Relaxed structures: Fm-3m NaF(100) on F-43m BP(110)

7 cells of NaF(100) on 5 of BP(110), with [011] along [1-10]; the film is strained by +0.6% and −0.4% in the plane and +0.2% along its normal. The learned potential PET-MAD placed the film on the substrate, for up to three pairs of terminations. DFT then relaxed up to 6 Å on each side of the interface, with the rest of the substrate held and the rest of the film rigid, and the same atoms of each slab alone.

The interface (70 B, 56 F, 56 Na and 70 P atoms), relaxed in r2SCAN+rVV10:
252
Lattice="3.201 0 0 0 22.6348 0 0 0 53.76" pbc="T T F"
P 0.001 1.087 6.85
P 0.001 5.614 6.85
P 0.001 10.141 6.85
P 0.001 14.668 6.85
P 0.001 19.195 6.85
B 1.602 2.029 7.321
B 1.602 6.556 7.321
B 1.602 11.083 7.321
B 1.602 15.61 7.321
B 1.602 20.137 7.321
B 0 0.004 8.568
P 1.601 3.427 8.591
B 0 4.531 8.568
P 1.601 7.954 8.591
B 0 9.058 8.568
P 1.601 12.481 8.591
B 0 13.585 8.568
P 1.601 17.008 8.591
B 0 18.112 8.568
P 1.601 21.535 8.591
P 0.001 1.128 10.189
B 1.602 2.262 10.202
P 0.001 5.655 10.189
B 1.602 6.789 10.202
P 0.001 10.182 10.189
B 1.602 11.316 10.202
P 0.001 14.709 10.189
B 1.602 15.843 10.202
P 0.001 19.236 10.189
B 1.602 20.37 10.202
B 0 0 11.795
P 1.601 3.395 11.795
B 0 4.527 11.795
P 1.601 7.922 11.795
B 0 9.054 11.795
P 1.601 12.449 11.795
B 0 13.581 11.795
P 1.601 16.976 11.795
B 0 18.108 11.795
P 1.601 21.503 11.795
P 0 1.132 13.396
B 1.601 2.264 13.396
P 0 5.659 13.396
B 1.601 6.79 13.396
P 0 10.186 13.396
B 1.601 11.317 13.396
P 0 14.713 13.396
B 1.601 15.844 13.396
P 0 19.239 13.396
B 1.601 20.371 13.396
B 0 0 14.996
P 1.601 3.395 14.996
B 0 4.527 14.996
P 1.601 7.922 14.996
B 0 9.054 14.996
P 1.601 12.449 14.996
B 0 13.581 14.996
P 1.601 16.976 14.996
B 0 18.108 14.996
P 1.601 21.503 14.996
P 0 1.132 16.597
B 1.601 2.264 16.597
P 0 5.659 16.597
B 1.601 6.79 16.597
P 0 10.186 16.597
B 1.601 11.317 16.597
P 0 14.713 16.597
B 1.601 15.844 16.597
P 0 19.239 16.597
B 1.601 20.371 16.597
B 0 0 18.197
P 1.601 3.395 18.197
B 0 4.527 18.197
P 1.601 7.922 18.197
B 0 9.054 18.197
P 1.601 12.449 18.197
B 0 13.581 18.197
P 1.601 16.976 18.197
B 0 18.108 18.197
P 1.601 21.503 18.197
P 0 1.132 19.798
B 1.601 2.264 19.798
P 0 5.659 19.798
B 1.601 6.79 19.798
P 0 10.186 19.798
B 1.601 11.317 19.798
P 0 14.713 19.798
B 1.601 15.844 19.798
P 0 19.239 19.798
B 1.601 20.371 19.798
B 0 0 21.398
P 1.601 3.395 21.398
B 0 4.527 21.398
P 1.601 7.922 21.398
B 0 9.054 21.398
P 1.601 12.449 21.398
B 0 13.581 21.398
P 1.601 16.976 21.398
B 0 18.108 21.398
P 1.601 21.503 21.398
P 0 1.136 22.999
B 1.6 2.267 23.002
P 3.201 5.657 23.003
B 1.6 6.79 23.001
P 0 10.19 22.998
B 1.6 11.32 23
P 0 14.714 23.001
B 1.6 15.847 23.002
P 0 19.24 23
B 1.6 20.372 23
P 1.6 3.386 24.617
B 3.201 4.518 24.601
P 1.6 7.922 24.606
B 3.2 9.049 24.589
P 1.6 12.445 24.611
B 3.2 13.574 24.597
P 1.6 16.97 24.614
B 3.201 18.101 24.597
P 1.6 21.504 24.605
B 3.2 22.63 24.59
P 3.2 1.14 26.217
B 1.6 2.246 26.222
P 3.2 5.692 26.21
B 1.599 6.795 26.209
P 3.2 10.203 26.209
B 1.599 11.307 26.211
P 3.2 14.731 26.218
B 1.6 15.836 26.221
P 3.2 19.272 26.206
B 1.6 20.375 26.205
B 3.2 4.291 27.475
B 3.2 8.803 27.484
B 3.2 13.319 27.479
B 3.201 17.877 27.481
B 3.2 22.365 27.486
P 1.599 3.34 27.926
P 1.599 7.855 27.944
P 1.599 12.369 27.944
P 1.6 16.926 27.928
P 1.6 21.416 27.958
F 3.186 5.446 30.85
F 3.187 8.744 30.829
F 3.187 18.41 30.809
Na 1.586 20.046 30.839
Na 1.586 0.652 30.939
Na 1.586 3.831 30.94
Na 1.586 7.076 30.857
Na 1.586 10.369 30.88
F 3.187 11.965 30.95
F 3.187 15.144 30.913
Na 1.586 16.759 30.901
F 3.187 21.684 30.895
F 3.187 2.231 30.954
Na 1.586 13.558 30.961
F 1.585 7.096 33.148
Na 3.186 8.717 33.145
Na 3.186 18.418 33.142
F 1.585 0.626 33.211
Na 3.186 2.242 33.212
F 1.585 3.868 33.203
Na 3.186 5.48 33.164
F 1.585 10.324 33.179
Na 3.186 11.943 33.205
F 1.585 13.566 33.221
Na 3.186 15.178 33.196
F 1.585 16.801 33.173
F 1.585 20.026 33.15
Na 3.186 21.645 33.175
Na 1.585 0.625 35.479
F 3.185 2.248 35.486
Na 1.585 3.868 35.476
F 3.185 5.486 35.465
Na 1.585 7.099 35.455
F 3.185 8.71 35.459
Na 1.585 10.324 35.467
F 3.185 11.943 35.483
Na 1.585 13.565 35.483
F 3.185 15.186 35.479
Na 1.585 16.803 35.465
F 3.185 18.416 35.457
Na 1.585 20.028 35.456
F 3.185 21.641 35.47
F 1.585 0.63 37.76
Na 3.185 2.246 37.76
F 1.585 3.863 37.76
Na 3.185 5.48 37.76
F 1.585 7.097 37.76
Na 3.185 8.714 37.76
F 1.585 10.33 37.76
Na 3.185 11.947 37.76
F 1.585 13.564 37.76
Na 3.185 15.181 37.76
F 1.585 16.797 37.76
Na 3.185 18.414 37.76
F 1.585 20.031 37.76
Na 3.185 21.648 37.76
Na 1.585 0.63 40.038
F 3.185 2.246 40.038
Na 1.585 3.863 40.038
F 3.185 5.48 40.038
Na 1.585 7.097 40.038
F 3.185 8.714 40.038
Na 1.585 10.33 40.038
F 3.185 11.947 40.038
Na 1.585 13.564 40.038
F 3.185 15.181 40.038
Na 1.585 16.797 40.038
F 3.185 18.414 40.038
Na 1.585 20.031 40.038
F 3.185 21.648 40.038
F 1.585 0.63 42.316
Na 3.185 2.246 42.316
F 1.585 3.863 42.316
Na 3.185 5.48 42.316
F 1.585 7.097 42.316
Na 3.185 8.714 42.316
F 1.585 10.33 42.316
Na 3.185 11.947 42.316
F 1.585 13.564 42.316
Na 3.185 15.181 42.316
F 1.585 16.797 42.316
Na 3.185 18.414 42.316
F 1.585 20.031 42.316
Na 3.185 21.648 42.316
Na 1.591 0.633 44.609
F 3.193 2.25 44.604
Na 1.591 3.866 44.609
F 3.193 5.483 44.604
Na 1.591 7.1 44.609
F 3.193 8.717 44.604
Na 1.591 10.333 44.609
F 3.193 11.95 44.604
Na 1.591 13.567 44.609
F 3.193 15.184 44.604
Na 1.591 16.8 44.609
F 3.193 18.418 44.604
Na 1.591 20.034 44.609
F 3.193 21.651 44.604
F 1.587 0.628 46.919
Na 3.186 2.244 46.883
F 1.587 3.861 46.919
Na 3.186 5.477 46.883
F 1.587 7.095 46.919
Na 3.186 8.711 46.883
F 1.587 10.328 46.919
Na 3.186 11.944 46.883
F 1.587 13.562 46.919
Na 3.186 15.178 46.883
F 1.587 16.796 46.919
Na 3.186 18.411 46.883
F 1.587 20.029 46.919
Na 3.186 21.645 46.883

The strained slab of Fm-3m NaF(100) alone (56 F and 56 Na atoms), relaxed in r2SCAN+rVV10:
112
Lattice="3.201 0 0 0 22.6348 0 0 0 30.24" pbc="T T F"
Na 1.583 0.634 7.126
F 3.185 2.251 7.109
Na 1.584 3.868 7.126
F 3.186 5.485 7.109
Na 1.586 7.101 7.125
F 3.188 8.718 7.109
Na 1.588 10.334 7.125
F 3.188 11.951 7.108
Na 1.586 13.568 7.125
F 3.186 15.185 7.109
Na 1.584 16.803 7.126
F 3.185 18.419 7.11
Na 1.584 20.036 7.127
F 3.185 21.652 7.11
F 1.587 0.634 9.409
Na 3.185 2.25 9.406
F 1.585 3.868 9.409
Na 3.183 5.484 9.405
F 1.584 7.102 9.409
Na 3.182 8.717 9.406
F 1.583 10.334 9.409
Na 3.183 11.95 9.405
F 1.583 13.568 9.409
Na 3.183 15.184 9.405
F 1.585 16.802 9.409
Na 3.186 18.418 9.406
F 1.587 20.035 9.41
Na 3.188 21.65 9.406
Na 1.586 0.636 11.699
F 3.186 2.253 11.699
Na 1.586 3.87 11.699
F 3.186 5.486 11.699
Na 1.584 7.103 11.699
F 3.185 8.719 11.699
Na 1.585 10.336 11.698
F 3.185 11.952 11.698
Na 1.584 13.569 11.699
F 3.185 15.186 11.698
Na 1.585 16.803 11.699
F 3.186 18.42 11.699
Na 1.587 20.037 11.7
F 3.187 21.654 11.699
F 1.584 0.636 13.988
Na 3.185 2.252 13.988
F 1.584 3.869 13.988
Na 3.185 5.486 13.988
F 1.584 7.103 13.988
Na 3.185 8.719 13.988
F 1.584 10.336 13.988
Na 3.185 11.953 13.988
F 1.584 13.57 13.988
Na 3.185 15.187 13.988
F 1.584 16.803 13.988
Na 3.185 18.42 13.988
F 1.584 20.037 13.988
Na 3.185 21.654 13.988
Na 1.584 0.636 16.266
F 3.185 2.252 16.266
Na 1.584 3.869 16.266
F 3.185 5.486 16.266
Na 1.584 7.103 16.266
F 3.185 8.719 16.266
Na 1.584 10.336 16.266
F 3.185 11.953 16.266
Na 1.584 13.57 16.266
F 3.185 15.187 16.266
Na 1.584 16.803 16.266
F 3.185 18.42 16.266
Na 1.584 20.037 16.266
F 3.185 21.654 16.266
F 1.584 0.636 18.544
Na 3.185 2.252 18.544
F 1.584 3.869 18.544
Na 3.185 5.486 18.544
F 1.584 7.103 18.544
Na 3.185 8.719 18.544
F 1.584 10.336 18.544
Na 3.185 11.953 18.544
F 1.584 13.57 18.544
Na 3.185 15.187 18.544
F 1.584 16.803 18.544
Na 3.185 18.42 18.544
F 1.584 20.037 18.544
Na 3.185 21.654 18.544
Na 1.59 0.638 20.838
F 3.192 2.256 20.832
Na 1.59 3.872 20.838
F 3.192 5.489 20.832
Na 1.59 7.106 20.838
F 3.192 8.723 20.832
Na 1.59 10.339 20.838
F 3.192 11.956 20.832
Na 1.59 13.573 20.838
F 3.192 15.19 20.832
Na 1.59 16.806 20.838
F 3.192 18.423 20.832
Na 1.59 20.04 20.838
F 3.192 21.657 20.832
F 1.586 0.634 23.148
Na 3.185 2.25 23.112
F 1.586 3.867 23.148
Na 3.185 5.483 23.112
F 1.586 7.101 23.148
Na 3.185 8.717 23.112
F 1.586 10.334 23.148
Na 3.185 11.95 23.112
F 1.586 13.568 23.148
Na 3.185 15.184 23.112
F 1.586 16.801 23.148
Na 3.185 18.417 23.112
F 1.586 20.035 23.148
Na 3.185 21.651 23.112
